Relaxed structures from a DFT study of Zn on Mg's site in MgO (Fm-3m)

They can include metastable forms and reference structures, such as a clean host or a free molecule. Learned potentials proposed many of the starting structures, and made any amorphous part.

A periodic cell (Mg79O80Zn), relaxed in r2SCAN:
160
Lattice="4.2038 8.4076 -8.4076 8.4076 8.4076 4.2038 8.4076 -8.4076 4.2038" pbc="T T T"
O 8.406 4.204 -6.305
Mg 4.202 6.307 -6.306
O 6.303 6.307 -6.306
Mg 6.303 8.408 -6.306
O 8.408 8.408 -6.304
Zn 12.61 0 -4.203
O 8.404 2.103 -4.203
Mg 10.509 2.101 -4.203
O 12.61 2.128 -4.203
Mg 4.202 4.204 -4.203
O 6.304 4.205 -4.203
Mg 8.406 4.204 -4.203
O 10.507 4.206 -4.203
Mg 12.61 4.215 -4.203
O 4.202 6.305 -4.201
Mg 6.304 6.306 -4.203
O 8.405 6.306 -4.203
Mg 10.507 6.307 -4.203
O 12.61 6.308 -4.203
O 6.305 8.408 -4.201
Mg 8.406 8.408 -4.203
O 10.508 8.408 -4.203
Mg 12.61 8.408 -4.203
O 8.405 10.509 -4.203
Mg 10.507 10.509 -4.203
O 12.61 10.508 -4.203
O 10.507 12.61 -4.203
Mg 12.61 12.601 -4.203
O 12.61 14.688 -4.203
Mg 6.304 0 -2.101
O 8.405 0 -2.1
Mg 10.509 0 -2.102
O 12.61 0 -2.076
O 2.099 2.1 -2.099
Mg 4.202 2.102 -2.1
O 6.304 2.102 -2.101
Mg 8.406 2.102 -2.102
O 10.51 2.101 -2.103
Mg 12.61 2.101 -2.102
O 14.71 2.101 -2.103
O 4.202 4.203 -2.1
Mg 6.304 4.204 -2.101
O 8.407 4.203 -2.101
Mg 10.509 4.204 -2.101
O 12.61 4.206 -2.1
Mg 14.712 4.204 -2.101
O 16.814 4.204 -2.101
O 6.304 6.306 -2.101
Mg 8.406 6.304 -2.102
O 10.508 6.306 -2.101
Mg 12.61 6.307 -2.1
O 14.712 6.306 -2.101
Mg 16.814 6.306 -2.1
O 8.407 8.408 -2.103
Mg 10.509 8.408 -2.102
O 12.61 8.408 -2.101
Mg 14.711 8.408 -2.102
O 16.812 8.408 -2.102
Mg 8.406 10.511 -2.102
O 10.508 10.509 -2.101
Mg 12.61 10.509 -2.1
O 14.712 10.509 -2.101
Mg 16.814 10.509 -2.1
Mg 10.509 12.611 -2.101
O 12.61 12.61 -2.1
Mg 14.711 12.611 -2.101
O 10.508 -4.204 0.001
Mg 6.306 -2.103 0.001
O 8.407 -2.102 0
Mg 10.509 -2.102 0.001
O 2.126 0 0.001
Mg 4.213 0 0.001
O 6.306 0 0.001
Mg 8.407 0 0
O 10.507 0 0.003
Mg 12.61 0 0.012
Mg 2.1 2.101 0.001
O 4.204 2.103 0.001
Mg 6.306 2.103 0.001
O 8.407 2.102 0
Mg 10.509 2.102 0.001
O 12.61 2.103 0.003
Mg 14.711 2.102 0.001
Mg 4.203 4.204 0.002
O 6.305 4.205 0.001
Mg 8.407 4.204 0.001
O 10.508 4.204 0.001
Mg 12.61 4.204 0.001
O 14.712 4.203 0.001
Mg 16.814 4.204 0.001
Mg 6.305 6.306 0.001
O 8.407 6.305 -0.001
Mg 10.508 6.306 0.001
O 12.609 6.306 0.002
Mg 14.711 6.304 0.001
O 16.812 6.305 0.001
Mg 18.917 6.307 0.001
Mg 8.407 8.408 -0.009
O 10.509 8.408 -0.001
Mg 12.609 8.408 0.002
O 14.71 8.408 0.001
Mg 16.803 8.408 0.001
O 18.89 8.408 0.001
Mg 10.508 10.509 0.001
O 12.609 10.51 0.002
Mg 14.711 10.511 0.001
Mg 6.305 -4.204 2.103
O 8.407 -4.202 2.102
Mg 10.508 -4.204 2.104
Mg 4.203 -2.101 2.102
O 6.305 -2.101 2.103
Mg 8.407 -2.101 2.102
O 10.508 -2.101 2.103
Mg 12.61 -2.103 2.104
Mg 6.305 0 2.104
O 8.406 0 2.103
Mg 10.507 0 2.104
O 12.61 0 2.105
Mg 14.712 0 2.103
Mg 4.203 2.102 2.102
O 6.305 2.102 2.103
Mg 8.407 2.101 2.102
O 10.508 2.102 2.103
Mg 12.61 2.103 2.104
O 14.712 2.102 2.103
Mg 6.305 4.204 2.103
O 8.406 4.202 2.102
Mg 10.508 4.204 2.103
O 12.61 4.204 2.103
Mg 14.712 4.204 2.103
O 16.814 4.204 2.102
O 6.306 6.307 2.105
Mg 8.406 6.307 2.104
O 10.507 6.307 2.105
Mg 12.61 6.306 2.104
O 14.712 6.306 2.103
Mg 16.814 6.306 2.102
O 18.918 6.307 2.101
O 8.406 8.408 2.078
Mg 10.507 8.408 2.104
O 12.612 8.408 2.103
O 10.509 -4.202 4.205
Mg 10.509 -2.101 4.205
O 12.611 -2.102 4.206
O 10.508 0 4.205
Mg 12.611 0 4.205
O 14.712 0 4.203
Mg 10.509 2.101 4.205
O 12.611 2.102 4.206
Mg 14.713 2.102 4.205
O 16.814 2.103 4.203
O 10.509 4.202 4.205
Mg 12.61 4.204 4.205
O 14.713 4.203 4.205
Mg 16.814 4.204 4.205
Mg 10.507 6.307 4.205
O 12.612 6.305 4.205
Mg 14.713 0 6.308
O 14.714 2.101 6.308
Mg 16.814 2.101 6.308
